Relaxed structures: P-6m2 NbN(10-10) on P-3m1 Ba5Nb4O15(0001)

10 cells of NbN(10-10) on 3 of Ba5Nb4O15(0001), with [0001] along [11-20]; the film is strained by +2.0% and +0.8% in the plane and −0.7% along its normal. The learned potential PET-MAD placed the film on the substrate, for up to three pairs of terminations. DFT then relaxed up to 6 Å on each side of the interface, with the rest of the substrate held and the rest of the film rigid, and the same atoms of each slab alone.

The interface (30 Ba, 50 N, 74 Nb and 90 O atoms), relaxed in r2SCAN+rVV10:
244
Lattice="5.789 0 0 -2.8945 15.0403 0 0 0 50.4" pbc="T T F"
Ba 0.001 3.347 7.654
Ba 2.896 8.36 7.654
Ba 0.001 13.374 7.654
O 1.411 0.825 7.909
O 4.366 0.81 7.913
O 2.9 3.378 7.914
O 1.471 5.823 7.913
O 4.305 5.839 7.909
O 0.005 8.391 7.914
O -1.423 10.836 7.913
O 1.411 10.852 7.909
O 2.9 13.405 7.914
Nb 0 0.001 8.727
Nb 2.894 5.015 8.727
Nb -0.001 10.028 8.727
Ba 2.894 1.672 9.969
Ba -0.001 6.685 9.969
Ba 2.894 11.698 9.969
O -0.002 1.716 10.223
O 1.41 4.155 10.224
O 4.381 4.158 10.221
O 2.893 6.729 10.223
O -1.484 9.168 10.224
O 1.487 9.171 10.221
O -0.002 11.743 10.223
O -1.408 14.184 10.221
O 1.411 14.182 10.224
Nb 0 3.344 11.268
Nb 2.895 8.357 11.268
Nb 0 13.371 11.268
Ba 0 0 12.499
O 2.894 0 12.499
O 1.447 2.507 12.499
O 4.342 2.507 12.499
O 0 5.013 12.499
Ba 2.894 5.013 12.499
O -1.447 7.52 12.499
O 1.447 7.52 12.499
Ba 0 10.027 12.499
O 2.895 10.027 12.499
O -1.447 12.534 12.499
O 1.447 12.534 12.499
Nb 2.894 1.671 13.737
Nb 0 6.685 13.737
Nb 2.894 11.698 13.737
O 1.469 0.848 14.761
O 4.32 0.848 14.761
O 2.894 3.317 14.761
O 1.426 5.861 14.761
O 4.363 5.861 14.761
O 0 8.331 14.761
O -1.469 10.875 14.761
O 1.469 10.875 14.761
O 2.894 13.344 14.761
Ba 0 3.342 14.956
Ba 2.894 8.356 14.956
Ba 0 13.369 14.956
Nb 0 0 16.233
Nb 2.894 5.013 16.233
Nb 0 10.027 16.233
O 0 1.647 17.06
O 1.469 4.19 17.06
O 4.321 4.19 17.06
O 2.894 6.66 17.06
O -1.426 9.204 17.06
O 1.426 9.204 17.06
O 0 11.673 17.06
O -1.469 14.217 17.06
O 1.469 14.217 17.06
Ba 2.894 1.671 17.538
Ba 0 6.685 17.538
Ba 2.894 11.698 17.538
Ba 0 3.342 19.214
Ba 2.894 8.356 19.214
Ba 0 13.369 19.214
O 1.426 0.823 19.691
O 4.363 0.823 19.691
O 2.894 3.367 19.691
O 1.468 5.837 19.691
O 4.321 5.837 19.691
O 0 8.38 19.691
O -1.426 10.85 19.691
O 1.426 10.85 19.691
O 2.894 13.394 19.691
Nb 0 0 20.519
Nb 2.894 5.013 20.519
Nb 0 10.027 20.519
Ba 2.894 1.671 21.796
Ba 0 6.685 21.796
Ba 2.894 11.698 21.796
O 0 1.696 21.99
O 1.426 4.165 21.99
O 4.363 4.165 21.99
O 2.894 6.709 21.99
O -1.469 9.179 21.99
O 1.469 9.179 21.99
O 0 11.723 21.99
O -1.426 14.192 21.99
O 1.426 14.192 21.99
Nb 0 3.342 23.014
Nb 2.894 8.356 23.014
Nb 0 13.369 23.014
Ba 0 0 24.252
O 2.894 0 24.252
O 1.447 2.507 24.252
O 4.342 2.507 24.252
O 0 5.013 24.252
Ba 2.894 5.013 24.252
O -1.447 7.52 24.252
O 1.447 7.52 24.252
Ba 0 10.027 24.252
O 2.895 10.027 24.252
O -1.447 12.534 24.252
O 1.447 12.534 24.252
Nb 2.892 1.671 25.481
Nb -0.004 6.686 25.472
Nb 2.891 11.702 25.481
O 4.332 0.899 26.536
O 2.845 3.303 26.521
O 4.396 5.83 26.521
O 1.436 5.907 26.516
O -0.052 8.321 26.508
O 1.503 10.849 26.537
O -1.455 10.932 26.524
O 2.844 13.332 26.535
O 1.507 0.82 26.552
Ba -0.01 3.345 26.778
Ba 2.883 8.356 26.761
Ba -0.014 13.365 26.793
Nb 5.766 0.008 28.041
Nb 2.879 5.026 28.007
Nb -0.015 10.014 28.018
O 4.21 4.071 28.829
O 1.387 4.345 28.829
O 3.047 6.648 28.829
O 1.295 9.028 28.824
O -1.519 9.339 28.806
O 1.374 14.369 28.848
O 0.15 1.626 28.889
O 0.163 11.626 28.883
O -1.605 14.075 28.873
Ba 2.871 1.688 29.081
Ba -0.013 6.671 29.056
Ba 2.88 11.702 29.074
N 1.985 0.535 31.924
N -0.912 6.535 31.916
N 1.944 6.536 31.936
N 1.986 12.54 31.919
N 4.85 0.534 31.956
N 1.985 3.508 31.954
N 4.862 3.516 31.981
N -0.923 9.546 31.978
N 1.979 9.557 31.965
N -0.944 12.535 31.952
Nb 0.517 2.021 32.481
Nb 0.528 5.022 32.524
Nb 3.416 5.024 32.486
Nb 0.528 8.05 32.543
Nb 3.412 8.042 32.481
Nb 0.517 11.049 32.486
Nb -2.368 14.052 32.488
Nb 0.524 14.059 32.477
Nb 3.425 2.027 32.584
Nb 3.424 11.038 32.577
N 1.967 2.019 34.29
N 4.864 2.019 34.295
N -0.926 5.035 34.274
N 1.968 5.029 34.271
N -0.926 8.034 34.278
N 1.968 8.037 34.276
N -0.926 11.049 34.292
N 1.967 11.052 34.289
N -0.926 14.058 34.26
N 1.969 14.052 34.261
Nb 0.521 0.515 35.094
Nb 3.415 0.511 35.103
Nb 0.521 3.525 35.1
Nb 3.415 3.531 35.106
Nb 0.521 6.533 35.101
Nb 3.416 6.534 35.092
Nb 0.521 9.544 35.102
Nb 3.415 9.538 35.105
Nb -2.374 12.557 35.102
Nb 0.521 12.554 35.093
N 1.968 0.518 36.798
N 4.863 0.518 36.798
N 1.968 3.526 36.798
N 4.863 3.526 36.798
N -0.926 6.534 36.798
N 1.968 6.534 36.798
N -0.926 9.542 36.798
N 1.968 9.542 36.798
N -0.926 12.55 36.798
N 1.968 12.55 36.798
Nb 0.521 2.022 37.639
Nb 3.415 2.022 37.639
Nb 0.521 5.03 37.639
Nb 3.415 5.03 37.639
Nb 0.521 8.038 37.639
Nb 3.415 8.038 37.639
Nb 0.521 11.046 37.639
Nb 3.415 11.046 37.639
Nb -2.374 14.054 37.639
Nb 0.521 14.054 37.639
N 1.965 2.021 39.333
N 4.859 2.021 39.333
N -0.93 5.029 39.333
N 1.965 5.029 39.333
N -0.93 8.037 39.333
N 1.965 8.037 39.333
N -0.93 11.045 39.333
N 1.965 11.045 39.333
N -0.93 14.053 39.333
N 1.965 14.053 39.333
Nb 0.52 0.517 40.183
Nb 3.414 0.517 40.183
Nb 0.52 3.525 40.183
Nb 3.414 3.525 40.183
Nb 0.52 6.533 40.183
Nb 3.414 6.533 40.183
Nb 0.52 9.541 40.183
Nb 3.414 9.541 40.183
Nb -2.375 12.549 40.183
Nb 0.52 12.549 40.183
N 1.966 0.514 41.873
N 4.861 0.514 41.873
N 1.966 3.522 41.873
N 4.861 3.522 41.873
N -0.928 6.531 41.873
N 1.966 6.531 41.873
N -0.928 9.539 41.873
N 1.966 9.539 41.873
N -0.928 12.547 41.873
N 1.966 12.547 41.873
Nb 0.52 2.02 42.666
Nb 3.415 2.02 42.666
Nb 0.52 5.028 42.666
Nb 3.415 5.028 42.666
Nb 0.52 8.036 42.666
Nb 3.415 8.036 42.666
Nb 0.52 11.044 42.666
Nb 3.415 11.044 42.666
Nb -2.374 14.052 42.666
Nb 0.52 14.052 42.666

The strained slab of P-6m2 NbN(10-10) alone (50 N and 50 Nb atoms), relaxed in r2SCAN+rVV10:
100
Lattice="5.789 0 0 -2.8945 15.0403 0 0 0 24" pbc="T T F"
N 1.926 0.517 6.67
N 4.821 0.517 6.67
N 1.926 3.525 6.67
N 4.821 3.525 6.67
N -0.968 6.533 6.67
N 1.926 6.533 6.67
N -0.968 9.541 6.67
N 1.926 9.541 6.67
N -0.968 12.549 6.67
N 1.926 12.549 6.67
Nb 0.479 2.021 7.239
Nb 3.373 2.021 7.239
Nb 0.479 5.029 7.239
Nb 3.373 5.029 7.239
Nb 0.479 8.037 7.239
Nb 3.373 8.037 7.239
Nb 0.479 11.045 7.239
Nb 3.373 11.045 7.239
Nb -2.416 14.053 7.239
Nb 0.479 14.053 7.239
N 1.926 2.021 9.001
N 4.821 2.021 9.001
N -0.968 5.029 9.001
N 1.926 5.029 9.001
N -0.968 8.037 9.001
N 1.926 8.037 9.001
N -0.968 11.045 9.001
N 1.926 11.045 9.001
N -0.968 14.053 9.001
N 1.926 14.053 9.001
Nb 0.479 0.517 9.824
Nb 3.374 0.517 9.824
Nb 0.479 3.525 9.824
Nb 3.374 3.525 9.824
Nb 0.479 6.533 9.824
Nb 3.374 6.533 9.824
Nb 0.479 9.541 9.824
Nb 3.374 9.541 9.824
Nb -2.415 12.549 9.824
Nb 0.479 12.549 9.824
N 1.926 0.517 11.523
N 4.821 0.517 11.523
N 1.926 3.525 11.523
N 4.821 3.525 11.523
N -0.968 6.533 11.523
N 1.926 6.533 11.523
N -0.968 9.541 11.523
N 1.926 9.541 11.523
N -0.968 12.549 11.523
N 1.926 12.549 11.523
Nb 0.479 2.021 12.364
Nb 3.374 2.021 12.364
Nb 0.479 5.029 12.364
Nb 3.373 5.029 12.364
Nb 0.479 8.037 12.364
Nb 3.373 8.037 12.364
Nb 0.479 11.045 12.364
Nb 3.373 11.045 12.364
Nb -2.416 14.053 12.364
Nb 0.479 14.053 12.364
N 1.923 2.019 14.058
N 4.818 2.019 14.058
N 1.923 5.028 14.058
N 4.818 5.028 14.058
N -0.971 8.036 14.058
N 1.923 8.036 14.058
N -0.971 11.044 14.058
N 1.923 11.044 14.058
N -0.971 14.052 14.058
N 1.923 14.052 14.058
Nb 0.478 0.516 14.908
Nb 3.373 0.516 14.908
Nb 0.478 3.524 14.908
Nb 3.373 3.524 14.908
Nb 0.478 6.532 14.908
Nb 3.373 6.532 14.908
Nb 0.478 9.54 14.908
Nb 3.373 9.54 14.908
Nb 0.478 12.548 14.908
Nb 3.373 12.548 14.908
N 1.925 0.513 16.598
N 4.819 0.513 16.598
N 1.925 3.521 16.598
N 4.819 3.521 16.598
N -0.97 6.529 16.598
N 1.925 6.529 16.598
N -0.97 9.537 16.598
N 1.924 9.537 16.598
N -0.97 12.546 16.598
N 1.924 12.546 16.598
Nb 0.479 2.019 17.391
Nb 3.373 2.019 17.391
Nb 0.478 5.027 17.391
Nb 3.373 5.027 17.391
Nb 0.478 8.035 17.391
Nb 3.373 8.035 17.391
Nb 0.478 11.043 17.391
Nb 3.373 11.043 17.391
Nb -2.416 14.051 17.391
Nb 0.478 14.051 17.391
